Relaxed structures from a DFT study of these cases:
- bis(tert-butylimido)bis(dimethylamido)molybdenum adsorbed on AlN(0001), with NH2 on three in four of the top Al atoms and NH3 on the rest
- the reaction N-H* + Mo(NtBu)2(NMe2)2 → N-Mo(NtBu)2(NMe2)* + HNMe2 (Mo(NtBu)2(NMe2)2 = bis(tert-butylimido)bis(dimethylamido)molybdenum) on AlN(0001), with NH2 on three in four of the top Al atoms and NH3 on the rest
- the reaction N-H* + Mo(NtBu)2(NMe2)2 → N-Mo(NtBu)(NHtBu)(NMe2)2* (Mo(NtBu)2(NMe2)2 = bis(tert-butylimido)bis(dimethylamido)molybdenum) on AlN(0001), with NH2 on three in four of the top Al atoms and NH3 on the rest

They can include metastable forms and reference structures, such as a clean host or a free molecule. Learned potentials proposed many of the starting structures, and made any amorphous part.

A slab (Al48C12H66MoN64), relaxed in r2SCAN+rVV10 with the first 57 atoms held:
191
Lattice="10.7517 0 0 -5.3759 9.3113 0 0 0 35" pbc="T T F"
H 1.787 0.009 6
H -0.886 1.552 6
H 1.786 3.095 6
H 7.163 3.113 6
H 4.49 4.656 6
H 1.787 6.216 6
H 7.163 6.199 6
H -0.885 7.759 6
H 1.787 9.303 6
N 7.169 0.002 7.022
N 4.48 1.552 7.023
N 9.854 1.552 7.022
N 1.793 3.106 7.022
N 7.169 3.103 7.022
N -0.896 4.656 7.023
N 4.478 4.656 7.022
N -3.583 6.209 7.023
N 1.793 6.206 7.022
N -0.897 7.76 7.023
N 4.48 7.759 7.023
N -3.583 9.31 7.023
Al 3.621 0.063 7.587
Al 0.896 1.552 7.617
Al 6.199 1.552 7.587
Al 3.62 3.04 7.587
Al -1.755 3.167 7.587
Al 0.823 4.656 7.587
Al 6.272 4.656 7.617
Al -1.755 6.144 7.587
Al 3.62 6.271 7.587
Al 0.896 7.76 7.617
Al 6.199 7.759 7.587
Al 3.621 9.248 7.587
N 3.584 0 9.482
N 8.96 0 9.482
N 0.896 1.552 9.482
N 6.272 1.552 9.482
N -1.792 3.104 9.482
N 3.584 3.104 9.482
N 0.896 4.656 9.482
N 6.272 4.656 9.482
N -1.792 6.208 9.482
N 3.584 6.208 9.482
N -4.48 7.759 9.482
N 0.896 7.759 9.482
Al 1.792 0 10.07
Al 7.168 0 10.07
Al -0.896 1.552 10.07
Al 4.48 1.552 10.07
Al 1.792 3.104 10.07
Al 7.168 3.104 10.07
Al -0.896 4.656 10.07
Al 4.48 4.656 10.07
Al -3.584 6.208 10.07
Al 1.792 6.208 10.07
Al -0.896 7.759 10.07
Al 4.48 7.759 10.07
N 1.79 0.006 11.947
N -0.89 1.552 11.948
N 7.165 3.11 11.947
N 7.163 6.204 11.948
N -0.89 7.757 11.947
N 1.789 9.306 11.947
N 4.478 1.553 11.958
N 1.789 3.103 11.954
N -0.894 4.656 11.957
N 4.482 4.655 11.954
N 1.792 6.21 11.954
N 4.48 7.757 11.957
Al 8.957 0.004 12.556
Al 0.898 1.553 12.584
Al 6.279 1.552 12.555
Al 3.579 3.108 12.57
Al 8.956 3.099 12.556
Al 0.902 4.658 12.571
Al 6.27 4.656 12.584
Al -1.797 6.212 12.558
Al 3.583 6.202 12.571
Al -4.474 7.763 12.559
Al 0.897 7.758 12.584
Al -1.794 9.303 12.557
N 8.956 0.006 14.432
N 6.281 1.552 14.431
N 8.954 3.098 14.432
N -1.803 6.21 14.435
N -4.472 7.769 14.436
N -1.791 9.298 14.435
N 0.899 1.554 14.465
N 3.576 3.101 14.458
N 0.898 4.664 14.46
N 6.268 4.656 14.464
N 3.59 6.203 14.461
N 0.897 7.756 14.464
Al 4.487 1.541 14.963
Al -0.907 4.654 14.972
Al 4.485 7.77 14.974
Al 1.8 0.008 15.077
Al 7.169 0.003 15.072
Al 9.851 1.551 15.068
Al 1.782 3.107 15.092
Al 7.17 3.101 15.076
Al 4.483 4.645 15.092
Al 1.8 6.216 15.095
Al 7.158 6.211 15.068
Al -0.893 7.748 15.071
N 7.097 0.003 16.932
N 1.883 0.079 16.942
N -0.855 1.497 16.927
N 4.53 1.456 16.89
N 1.654 3.142 16.942
N 7.201 3.177 16.936
N 4.512 4.516 16.941
N -0.999 4.663 16.904
N 1.902 6.309 16.942
N 7.05 6.255 16.926
N -0.87 7.636 16.931
N 4.544 7.847 16.91
H 5.381 0.924 17.162
H 3.674 0.979 17.221
H -0.056 2.068 17.21
H 6.31 3.579 17.232
H -1.891 4.202 17.175
H -0.978 5.65 17.219
H 5.388 7.334 17.222
H 1.822 8.345 17.239
H 4.59 8.849 17.178
H 1.089 0.574 17.334
H 4.59 2.399 17.276
H -0.218 4.138 17.3
H 7.01 5.323 17.325
H 3.695 7.433 17.301
H -0.045 8.074 17.328
H 7.852 0.484 17.407
H 9.116 1.926 17.411
H 7.244 2.298 17.437
H 1.783 4.031 17.404
H 3.686 4.169 17.408
H 2.61 5.752 17.399
H -2.888 6.661 17.375
H -1.632 8.13 17.382
H -3.548 8.476 17.379
H 2.047 2.409 17.517
H 4.953 5.215 17.523
H 1.077 6.345 17.526
H 9.374 0.089 19.326
H 5.507 0.225 19.269
H -2.19 5.114 19.277
H 4.789 2.761 19.422
H -0.095 2.037 19.577
H 6.047 4.903 19.625
H -2.273 6.834 19.718
H -1.547 9.13 19.696
H 3.153 2.207 19.856
C 4.82 0.051 20.1
C -2.15 5.82 20.107
H 5.982 6.624 20.057
C 4.14 2.469 20.249
C 8.981 0.162 20.35
C 6.126 5.613 20.45
H 2.586 9.089 20.364
C -0.426 2.133 20.621
H -1.167 5.748 20.577
H -0.2 8.497 20.663
N 9.013 1.541 20.795
H -0.445 3.19 20.887
H 4.036 3.329 20.913
C 4.751 1.286 21.007
H 4.23 8.826 20.986
C 7.499 5.485 21.116
H 5.335 5.397 21.169
H 0.328 1.634 21.25
N 6.087 1.598 21.428
N 7.716 4.137 21.566
H 2.881 0.713 21.947
Mo 7.592 2.406 21.854
H -3.313 7.463 22.003
C 3.901 0.971 22.245
C -3.164 6.428 22.322
H 4.325 0.129 22.793
H -2.183 6.351 22.794
H 3.864 1.836 22.91
H 6.826 6.175 23.06
H 6.904 0.273 23.789
N 7.857 2.141 23.781
H -1.965 3.983 24.139
C 7.385 0.963 24.48
C 8.48 3.09 24.68
H 8.215 0.436 24.97
H -1.387 2.654 25.164
H 6.66 1.235 25.262
H 7.784 3.387 25.479

A slab (Al48C12H66MoN64), relaxed in r2SCAN+rVV10 with the first 57 atoms held:
191
Lattice="10.7517 0 0 -5.3759 9.3113 0 0 0 35" pbc="T T F"
H 1.787 0.009 6
H -0.886 1.552 6
H 1.786 3.095 6
H 7.163 3.113 6
H 4.49 4.656 6
H 1.787 6.216 6
H 7.163 6.199 6
H -0.885 7.759 6
H 1.787 9.303 6
N 7.169 0.002 7.022
N 4.48 1.552 7.023
N 9.854 1.552 7.022
N 1.793 3.106 7.022
N 7.169 3.103 7.022
N -0.896 4.656 7.023
N 4.478 4.656 7.022
N -3.583 6.209 7.023
N 1.793 6.206 7.022
N -0.897 7.76 7.023
N 4.48 7.759 7.023
N -3.583 9.31 7.023
Al 3.621 0.063 7.587
Al 0.896 1.552 7.617
Al 6.199 1.552 7.587
Al 3.62 3.04 7.587
Al -1.755 3.167 7.587
Al 0.823 4.656 7.587
Al 6.272 4.656 7.617
Al -1.755 6.144 7.587
Al 3.62 6.271 7.587
Al 0.896 7.76 7.617
Al 6.199 7.759 7.587
Al 3.621 9.248 7.587
N 3.584 0 9.482
N 8.96 0 9.482
N 0.896 1.552 9.482
N 6.272 1.552 9.482
N -1.792 3.104 9.482
N 3.584 3.104 9.482
N 0.896 4.656 9.482
N 6.272 4.656 9.482
N -1.792 6.208 9.482
N 3.584 6.208 9.482
N -4.48 7.759 9.482
N 0.896 7.759 9.482
Al 1.792 0 10.07
Al 7.168 0 10.07
Al -0.896 1.552 10.07
Al 4.48 1.552 10.07
Al 1.792 3.104 10.07
Al 7.168 3.104 10.07
Al -0.896 4.656 10.07
Al 4.48 4.656 10.07
Al -3.584 6.208 10.07
Al 1.792 6.208 10.07
Al -0.896 7.759 10.07
Al 4.48 7.759 10.07
N 1.791 0.007 11.946
N -0.892 1.549 11.949
N 7.163 6.203 11.946
N -0.889 7.757 11.947
N 4.48 1.553 11.958
N 1.787 3.103 11.952
N 7.168 3.108 11.951
N -0.894 4.655 11.957
N 4.483 4.652 11.951
N 1.794 6.213 11.951
N 4.478 7.759 11.959
N 1.787 9.309 11.951
Al 8.952 0.005 12.566
Al 0.895 1.553 12.582
Al 6.277 1.554 12.566
Al 3.577 3.107 12.566
Al 8.961 3.096 12.564
Al 0.903 4.662 12.565
Al 6.27 4.654 12.582
Al -1.798 6.212 12.554
Al 3.585 6.199 12.567
Al -4.473 7.763 12.552
Al 0.898 7.759 12.584
Al -1.792 9.304 12.555
N 8.945 0.001 14.449
N 6.274 1.561 14.449
N -1.781 3.094 14.446
N -1.805 6.211 14.43
N -4.47 7.769 14.427
N -1.789 9.298 14.431
N 0.895 1.553 14.459
N 3.567 3.099 14.452
N 0.903 4.676 14.45
N 6.27 4.653 14.461
N 3.597 6.193 14.453
N 0.897 7.758 14.465
Al 4.475 1.544 14.971
Al -0.899 4.662 14.967
Al 4.487 7.764 14.962
Al 1.8 0.006 15.064
Al 7.154 0.005 15.092
Al 9.857 1.539 15.096
Al 1.769 3.109 15.078
Al 7.183 3.108 15.081
Al 4.486 4.632 15.087
Al 1.809 6.223 15.086
Al 7.158 6.213 15.061
Al -0.897 7.747 15.068
N 1.876 0.091 16.927
N 7 0.051 16.94
N 9.903 1.397 16.935
N 4.427 1.465 16.906
N 1.587 3.158 16.914
N 7.272 3.22 16.919
N 4.525 4.447 16.936
N -0.944 4.731 16.899
N 7.035 6.227 16.926
N 1.945 6.356 16.934
N -0.853 7.634 16.932
N 4.564 7.755 16.887
H 1.017 0.539 17.247
H 5.226 0.891 17.211
H 3.526 1.017 17.18
H -1.842 4.329 17.199
H 7.064 5.252 17.223
H -0.88 5.73 17.184
H 5.399 7.196 17.156
H 3.695 7.346 17.244
H -0.029 8.146 17.246
H 4.662 8.722 17.227
H 4.512 2.416 17.274
H -0.169 4.17 17.262
H 7.236 0.906 17.423
H -0.307 2.08 17.45
H 6.387 3.362 17.393
H 1.782 4.015 17.409
H 3.666 4.181 17.397
H 2.575 5.721 17.404
H -2.923 6.647 17.397
H -1.621 8.105 17.398
H -3.524 8.494 17.377
H 9.09 1.155 17.48
H 1.844 2.375 17.498
H 7.884 2.654 17.489
H 5.02 5.116 17.513
H 1.116 6.48 17.5
H 1.991 8.569 17.452
H 5.867 7.307 19.249
H 6.223 2.251 19.426
H 7.613 4.214 19.353
H 2.757 2.728 19.581
H 3.468 7.004 19.59
H -4.154 8.877 19.632
H -1.427 4.106 19.813
H 1.774 4.19 19.779
N 8.251 2.31 19.986
C 5.888 8.127 19.977
H 6.832 0.756 20.13
C 8.32 3.763 20.061
N 4.566 8.716 20.128
C 6.891 1.845 20.198
C 2.383 3.453 20.307
C 3.571 7.705 20.43
H 2.59 8.152 20.604
N 0.431 2.096 20.74
H 3.237 3.963 20.76
Mo 9.666 1.216 20.867
H 6.251 7.709 20.929
H 8.065 4.132 21.067
H 6.497 2.151 21.181
H 3.84 7.122 21.326
H 2.771 0.957 21.361
C 1.551 2.748 21.384
H 0.421 4.526 21.894
C 2.406 1.688 22.086
C 1.032 3.773 22.396
N 9.152 1.024 22.529
H 3.267 2.152 22.575
H 1.813 1.163 22.837
H 1.864 4.275 22.896
H 0.416 3.277 23.147
H 1.534 9.299 23.505
H 7.298 2.472 23.794
H 2.858 8.158 23.782
C 8.817 0.931 23.921
C 2.426 9.106 24.104
H 8.905 3.077 24.22
C 8.199 2.26 24.373
H 5.17 9.022 24.386
H 0.051 1.446 24.627
C 10.081 0.635 24.735
H 2.131 9.019 25.152
H 7.934 2.219 25.432
H 9.838 0.526 25.795

A slab (Al48C12H66MoN64), relaxed in r2SCAN+rVV10 with the first 57 atoms held:
191
Lattice="10.7517 0 0 -5.3759 9.3113 0 0 0 35" pbc="T T F"
H 1.787 0.009 6
H -0.886 1.552 6
H 1.786 3.095 6
H 7.163 3.113 6
H 4.49 4.656 6
H 1.787 6.216 6
H 7.163 6.199 6
H -0.885 7.759 6
H 1.787 9.303 6
N 7.169 0.002 7.022
N 4.48 1.552 7.023
N 9.854 1.552 7.022
N 1.793 3.106 7.022
N 7.169 3.103 7.022
N -0.896 4.656 7.023
N 4.478 4.656 7.022
N -3.583 6.209 7.023
N 1.793 6.206 7.022
N -0.897 7.76 7.023
N 4.48 7.759 7.023
N -3.583 9.31 7.023
Al 3.621 0.063 7.587
Al 0.896 1.552 7.617
Al 6.199 1.552 7.587
Al 3.62 3.04 7.587
Al -1.755 3.167 7.587
Al 0.823 4.656 7.587
Al 6.272 4.656 7.617
Al -1.755 6.144 7.587
Al 3.62 6.271 7.587
Al 0.896 7.76 7.617
Al 6.199 7.759 7.587
Al 3.621 9.248 7.587
N 3.584 0 9.482
N 8.96 0 9.482
N 0.896 1.552 9.482
N 6.272 1.552 9.482
N -1.792 3.104 9.482
N 3.584 3.104 9.482
N 0.896 4.656 9.482
N 6.272 4.656 9.482
N -1.792 6.208 9.482
N 3.584 6.208 9.482
N -4.48 7.759 9.482
N 0.896 7.759 9.482
Al 1.792 0 10.07
Al 7.168 0 10.07
Al -0.896 1.552 10.07
Al 4.48 1.552 10.07
Al 1.792 3.104 10.07
Al 7.168 3.104 10.07
Al -0.896 4.656 10.07
Al 4.48 4.656 10.07
Al -3.584 6.208 10.07
Al 1.792 6.208 10.07
Al -0.896 7.759 10.07
Al 4.48 7.759 10.07
N 1.79 0.007 11.946
N 7.162 6.203 11.946
N -0.889 7.757 11.945
N -0.892 1.549 11.952
N 4.48 1.554 11.959
N 1.787 3.103 11.95
N 7.169 3.109 11.951
N -0.894 4.655 11.958
N 4.484 4.652 11.951
N 1.794 6.213 11.952
N 4.478 7.758 11.958
N 1.787 9.309 11.951
Al 8.953 0.002 12.565
Al 0.896 1.554 12.582
Al 6.279 1.556 12.566
Al 3.575 3.109 12.567
Al 8.96 3.097 12.565
Al 0.903 4.661 12.567
Al 6.27 4.655 12.585
Al -1.798 6.212 12.553
Al 3.586 6.198 12.567
Al -4.473 7.762 12.553
Al 0.897 7.759 12.583
Al -1.793 9.303 12.551
N 6.277 1.564 14.45
N -1.782 3.096 14.448
N -1.805 6.213 14.428
N -4.47 7.768 14.429
N -1.79 9.297 14.426
N 3.571 9.305 14.448
N 0.898 1.555 14.461
N 3.563 3.101 14.452
N 0.902 4.675 14.452
N 6.269 4.654 14.465
N 3.599 6.192 14.452
N 0.897 7.759 14.462
Al 4.474 1.545 14.959
Al -0.9 4.666 14.966
Al 4.49 7.758 14.969
Al 1.802 0.004 15.062
Al 7.154 0.004 15.09
Al 9.858 1.536 15.08
Al 1.768 3.112 15.092
Al 7.182 3.113 15.088
Al 4.484 4.63 15.092
Al 1.811 6.225 15.082
Al 7.159 6.214 15.068
Al -0.898 7.75 15.066
N 1.871 0.104 16.924
N 7.003 0.06 16.935
N 9.888 1.371 16.92
N 4.409 1.476 16.883
N 1.579 3.157 16.938
N 7.302 3.222 16.93
N 4.541 4.445 16.936
N -0.928 4.754 16.894
N 7.042 6.231 16.93
N 1.948 6.366 16.925
N -0.847 7.643 16.928
N 4.575 7.748 16.901
H 3.501 1.034 17.149
H 1.006 0.551 17.226
H 5.191 0.899 17.215
H 4.493 2.431 17.245
H -0.14 4.204 17.249
H -1.816 4.354 17.22
H 7.086 5.262 17.244
H -0.864 5.757 17.171
H 5.408 7.188 17.18
H -0.023 8.158 17.238
H 4.68 8.723 17.213
H 3.7 7.35 17.257
H 7.16 0.932 17.418
H 9.045 1.103 17.406
H 7.956 2.646 17.438
H 1.815 3.999 17.442
H 2.565 5.725 17.404
H -2.932 6.673 17.405
H -1.611 8.1 17.413
H -3.51 8.527 17.41
H -0.36 2.068 17.452
H 1.87 2.364 17.496
H 6.444 3.328 17.456
H 3.703 4.213 17.45
H 5.09 5.089 17.491
H 1.109 6.482 17.478
H 1.982 8.593 17.476
H -0.332 3.283 19.235
H 5.567 2.433 19.263
H 3.592 0.702 19.403
H 4.107 6.251 19.378
H 0.99 1.089 19.538
H 1.828 6.704 19.633
H 8.938 2.413 19.699
H 6.662 1.161 19.845
H 10.244 0.275 20.025
H -0.592 8.821 19.955
C -0.961 2.986 20.075
C 5.982 1.961 20.154
C 4.096 0.297 20.28
H 4.898 4.967 20.318
C 0.343 0.861 20.386
C 4.141 5.75 20.357
H -1.336 3.89 20.56
C 1.788 6.181 20.599
H 6.551 2.712 20.706
N 2.844 5.19 20.684
H 0.81 5.708 20.698
H -2.036 9.164 20.929
C 4.851 1.399 21.028
H 0.91 0.255 21.095
C -0.136 2.15 21.059
H 4.46 6.507 21.091
N 3.973 2.487 21.355
H 1.881 6.945 21.387
N 0.984 2.951 21.473
Mo 2.62 3.54 21.751
H 8.896 1.221 22
H 6.126 0.012 22.104
C 5.442 0.835 22.327
C -0.984 1.813 22.292
H -1.333 2.727 22.776
H 5.993 1.61 22.864
H 4.646 0.463 22.974
H -0.397 1.241 23.013
N 2.741 3.929 23.671
H 4.838 3.863 23.679
H 0.679 4.008 24.027
C 4.009 3.998 24.371
C 1.617 4.076 24.573
H 4.129 4.97 24.868
H 4.072 3.22 25.147
H 1.652 5.046 25.087
H 1.632 3.295 25.347

A slab (Al48C12H66MoN64), relaxed in r2SCAN+rVV10 with the first 57 atoms held:
191
Lattice="10.7517 0 0 -5.3759 9.3113 0 0 0 35" pbc="T T F"
H 1.787 0.009 6
H -0.886 1.552 6
H 1.786 3.095 6
H 7.163 3.113 6
H 4.49 4.656 6
H 1.787 6.216 6
H 7.163 6.199 6
H -0.885 7.759 6
H 1.787 9.303 6
N 7.169 0.002 7.022
N 4.48 1.552 7.023
N 9.854 1.552 7.022
N 1.793 3.106 7.022
N 7.169 3.103 7.022
N -0.896 4.656 7.023
N 4.478 4.656 7.022
N -3.583 6.209 7.023
N 1.793 6.206 7.022
N -0.897 7.76 7.023
N 4.48 7.759 7.023
N -3.583 9.31 7.023
Al 3.621 0.063 7.587
Al 0.896 1.552 7.617
Al 6.199 1.552 7.587
Al 3.62 3.04 7.587
Al -1.755 3.167 7.587
Al 0.823 4.656 7.587
Al 6.272 4.656 7.617
Al -1.755 6.144 7.587
Al 3.62 6.271 7.587
Al 0.896 7.76 7.617
Al 6.199 7.759 7.587
Al 3.621 9.248 7.587
N 3.584 0 9.482
N 8.96 0 9.482
N 0.896 1.552 9.482
N 6.272 1.552 9.482
N -1.792 3.104 9.482
N 3.584 3.104 9.482
N 0.896 4.656 9.482
N 6.272 4.656 9.482
N -1.792 6.208 9.482
N 3.584 6.208 9.482
N -4.48 7.759 9.482
N 0.896 7.759 9.482
Al 1.792 0 10.07
Al 7.168 0 10.07
Al -0.896 1.552 10.07
Al 4.48 1.552 10.07
Al 1.792 3.104 10.07
Al 7.168 3.104 10.07
Al -0.896 4.656 10.07
Al 4.48 4.656 10.07
Al -3.584 6.208 10.07
Al 1.792 6.208 10.07
Al -0.896 7.759 10.07
Al 4.48 7.759 10.07
N 1.792 0.008 11.945
N 7.162 6.204 11.947
N -0.89 7.755 11.946
N -0.892 1.55 11.951
N 4.48 1.553 11.958
N 1.786 3.104 11.951
N 7.17 3.109 11.951
N -0.895 4.655 11.959
N 4.484 4.65 11.95
N 1.794 6.213 11.951
N 4.479 7.759 11.958
N 1.787 9.31 11.95
Al 8.953 0.004 12.563
Al 0.896 1.554 12.583
Al 6.278 1.557 12.564
Al 3.575 3.106 12.567
Al 8.961 3.097 12.568
Al 0.902 4.662 12.567
Al 6.271 4.654 12.582
Al -1.798 6.211 12.556
Al 3.586 6.198 12.565
Al -4.472 7.765 12.553
Al 0.897 7.759 12.583
Al -1.791 9.302 12.555
N 6.277 1.568 14.446
N -1.808 6.209 14.433
N 3.599 6.191 14.449
N -4.469 7.776 14.428
N -1.785 9.293 14.43
N 3.571 9.309 14.445
N 0.895 1.554 14.462
N -1.781 3.093 14.454
N 3.563 3.097 14.452
N 0.901 4.676 14.452
N 6.271 4.655 14.461
N 0.897 7.76 14.461
Al 4.477 1.542 14.965
Al -0.9 4.663 14.973
Al 4.488 7.759 14.959
Al 1.808 0.009 15.069
Al 7.154 0.008 15.078
Al 9.86 1.534 15.088
Al 1.767 3.112 15.087
Al 7.18 3.115 15.086
Al 4.486 4.63 15.085
Al 1.81 6.226 15.084
Al 7.155 6.22 15.061
Al -0.897 7.743 15.076
N 7.005 0.052 16.92
N 1.9 0.156 16.919
N 9.897 1.359 16.935
N 4.438 1.473 16.889
N 1.57 3.16 16.933
N 7.304 3.223 16.936
N 4.536 4.427 16.929
N -0.915 4.725 16.907
N 6.981 6.199 16.909
N 1.977 6.353 16.926
N -0.788 7.582 16.916
N 4.563 7.74 16.887
H 5.386 7.155 17.145
H 5.206 0.874 17.215
H 3.522 1.065 17.168
H 4.553 2.426 17.245
H -0.141 4.143 17.246
H -1.816 4.362 17.235
H 7.106 5.233 17.21
H -0.798 5.729 17.168
H 3.678 7.346 17.227
H 4.681 8.708 17.21
H 1.003 0.463 17.29
H -0.033 8.159 17.279
H 7.18 0.906 17.426
H 9.052 1.094 17.418
H 7.963 2.629 17.418
H 1.822 4.004 17.427
H 3.692 4.165 17.418
H 2.616 5.715 17.378
H 1.97 8.565 17.439
H -0.342 2.053 17.464
H 1.871 2.35 17.463
H 6.442 3.299 17.46
H 5.064 5.084 17.489
H 1.153 6.481 17.501
H -3.154 6.744 17.496
H -3.197 8.667 17.468
H -1.558 7.704 17.56
H 2.567 7.458 19.309
H 6.122 7.615 19.337
H 7.097 5.454 19.413
H 5.106 2.606 19.495
H 3.343 2.458 19.566
H 1.5 5.261 19.686
H 1.689 8.929 19.776
H -3.691 9.048 19.805
N -2.649 7.229 19.926
H -2.006 5.221 19.983
C -3.879 8.001 20.04
C -2.912 5.813 20.136
C 1.924 7.909 20.076
C 4.24 2.658 20.158
N 0.705 7.134 20.224
C 0.998 5.748 20.535
H 4.177 3.67 20.565
N 4.416 0.313 20.698
H 0.085 5.187 20.744
Mo -1.008 7.877 20.865
H 2.497 7.937 21.015
H -4.309 7.939 21.053
H 7.459 5.609 21.15
C 4.371 1.632 21.289
H 6.53 1.79 21.395
H 1.657 5.659 21.413
H 2.24 1.56 21.674
C 5.672 1.875 22.063
C 3.165 1.732 22.227
H 5.674 2.874 22.507
N -1.213 7.381 22.532
H 3.118 2.722 22.687
H 5.78 1.135 22.859
H 3.24 0.979 23.013
H -1.512 4.959 23.583
H -3.463 6.567 23.717
H 0.13 5.531 23.915
C -1.371 7.095 23.928
H -3.185 8.272 24.1
C -0.92 5.651 24.185
C -2.85 7.254 24.304
H 0.534 7.983 24.455
H -0.839 9.091 24.591
C -0.513 8.063 24.751
H -1.042 5.39 25.239
H -3.002 7.04 25.364
H -0.594 7.835 25.816

A slab (Al48C12H66MoN64), relaxed in r2SCAN+rVV10 with the first 57 atoms held:
191
Lattice="10.7517 0 0 -5.3759 9.3113 0 0 0 35" pbc="T T F"
H 1.787 0.009 6
H -0.886 1.552 6
H 1.786 3.095 6
H 7.163 3.113 6
H 4.49 4.656 6
H 1.787 6.216 6
H 7.163 6.199 6
H -0.885 7.759 6
H 1.787 9.303 6
N 7.169 0.002 7.022
N 4.48 1.552 7.023
N 9.854 1.552 7.022
N 1.793 3.106 7.022
N 7.169 3.103 7.022
N -0.896 4.656 7.023
N 4.478 4.656 7.022
N -3.583 6.209 7.023
N 1.793 6.206 7.022
N -0.897 7.76 7.023
N 4.48 7.759 7.023
N -3.583 9.31 7.023
Al 3.621 0.063 7.587
Al 0.896 1.552 7.617
Al 6.199 1.552 7.587
Al 3.62 3.04 7.587
Al -1.755 3.167 7.587
Al 0.823 4.656 7.587
Al 6.272 4.656 7.617
Al -1.755 6.144 7.587
Al 3.62 6.271 7.587
Al 0.896 7.76 7.617
Al 6.199 7.759 7.587
Al 3.621 9.248 7.587
N 3.584 0 9.482
N 8.96 0 9.482
N 0.896 1.552 9.482
N 6.272 1.552 9.482
N -1.792 3.104 9.482
N 3.584 3.104 9.482
N 0.896 4.656 9.482
N 6.272 4.656 9.482
N -1.792 6.208 9.482
N 3.584 6.208 9.482
N -4.48 7.759 9.482
N 0.896 7.759 9.482
Al 1.792 0 10.07
Al 7.168 0 10.07
Al -0.896 1.552 10.07
Al 4.48 1.552 10.07
Al 1.792 3.104 10.07
Al 7.168 3.104 10.07
Al -0.896 4.656 10.07
Al 4.48 4.656 10.07
Al -3.584 6.208 10.07
Al 1.792 6.208 10.07
Al -0.896 7.759 10.07
Al 4.48 7.759 10.07
N 1.79 0.007 11.945
N 7.162 6.203 11.946
N -0.889 7.757 11.945
N -0.892 1.549 11.952
N 4.481 1.554 11.959
N 1.787 3.103 11.951
N 7.169 3.109 11.951
N -0.894 4.654 11.958
N 4.483 4.652 11.951
N 1.794 6.213 11.951
N 4.478 7.759 11.958
N 1.787 9.309 11.951
Al 8.953 0.003 12.567
Al 0.895 1.554 12.583
Al 6.28 1.556 12.566
Al 3.575 3.108 12.565
Al 8.959 3.096 12.566
Al 0.904 4.661 12.566
Al 6.271 4.653 12.583
Al -1.798 6.212 12.551
Al 3.585 6.199 12.567
Al -4.474 7.763 12.552
Al 0.898 7.76 12.584
Al -1.793 9.303 12.551
N -1.784 3.095 14.45
N -1.805 6.211 14.425
N -4.47 7.77 14.427
N -1.791 9.297 14.425
N 0.896 1.554 14.462
N 6.277 1.564 14.45
N 3.564 3.101 14.45
N 0.904 4.675 14.451
N 6.27 4.652 14.463
N 3.597 6.193 14.453
N 0.898 7.76 14.464
N 3.57 9.307 14.45
Al 4.474 1.544 14.957
Al -0.898 4.664 14.962
Al 4.489 7.759 14.968
Al 1.801 0.005 15.066
Al 7.154 0.007 15.095
Al 9.856 1.537 15.085
Al 1.769 3.111 15.088
Al 7.181 3.111 15.096
Al 4.485 4.632 15.085
Al 1.81 6.225 15.089
Al 7.159 6.214 15.059
Al -0.898 7.748 15.062
N 7.004 0.047 16.94
N 1.877 0.099 16.93
N 9.894 1.387 16.93
N 4.434 1.469 16.88
N 1.585 3.159 16.933
N 7.286 3.223 16.943
N 4.53 4.448 16.93
N -0.943 4.738 16.888
N 7.036 6.242 16.918
N 1.949 6.358 16.933
N -0.859 7.629 16.922
N 4.582 7.76 16.898
H 1.026 0.562 17.245
H 5.232 0.893 17.181
H 3.539 1.026 17.174
H 4.53 2.42 17.246
H -1.845 4.336 17.182
H 7.048 5.278 17.247
H -0.886 5.739 17.173
H 5.421 7.204 17.174
H -0.03 8.126 17.244
H 4.686 8.739 17.197
H -0.171 4.184 17.267
H 3.714 7.366 17.271
H 9.053 1.155 17.436
H -0.336 2.096 17.43
H 6.417 3.349 17.448
H 1.79 4.026 17.41
H 3.676 4.184 17.402
H 2.6 5.744 17.402
H -2.923 6.662 17.388
H -1.619 8.101 17.399
H -3.526 8.511 17.396
H 1.955 8.546 17.449
H 7.196 0.884 17.47
H 1.906 2.387 17.503
H 7.907 2.636 17.479
H 5.027 5.117 17.504
H 1.124 6.464 17.51
H -2.332 4.847 19.225
H 4.975 0.076 19.264
H 3.587 8.879 19.322
H 4.359 2.644 19.44
H -0.31 1.357 19.591
H 5.9 4.707 19.589
H -2.339 6.553 19.715
H -2.068 9.06 19.772
H 2.737 2.159 19.983
H 5.91 6.421 20.047
C -2.256 5.524 20.075
C -1.05 9.245 20.129
C 3.757 2.381 20.311
H 2.091 8.772 20.276
C 3.14 9.066 20.309
C 6.015 5.4 20.425
H -1.275 5.395 20.537
C -0.739 1.618 20.569
N 8.64 1.156 20.661
H -0.692 2.701 20.693
H -0.703 8.366 20.675
C 4.364 1.174 21.032
H 3.732 3.245 20.978
H 3.663 8.412 21.025
H 5.219 5.204 21.146
C 7.384 5.205 21.08
H -0.099 1.156 21.338
N 5.735 1.427 21.373
N 7.557 3.838 21.495
Mo 7.307 2.117 21.761
H -3.346 7.16 22.017
H 2.53 0.689 22.085
C 3.578 0.896 22.321
C -3.238 6.112 22.309
H 3.994 0.031 22.841
H -2.26 5.983 22.777
H 3.623 1.758 22.987
H 6.743 5.872 23.044
H 6.539 0.001 23.691
N 7.614 1.803 23.674
H 8.689 3.567 24.024
C 7.057 0.666 24.38
C 8.308 2.706 24.569
H 7.847 0.093 24.885
H 9.153 2.201 25.058
H 6.343 0.992 25.151
H 7.636 3.063 25.364
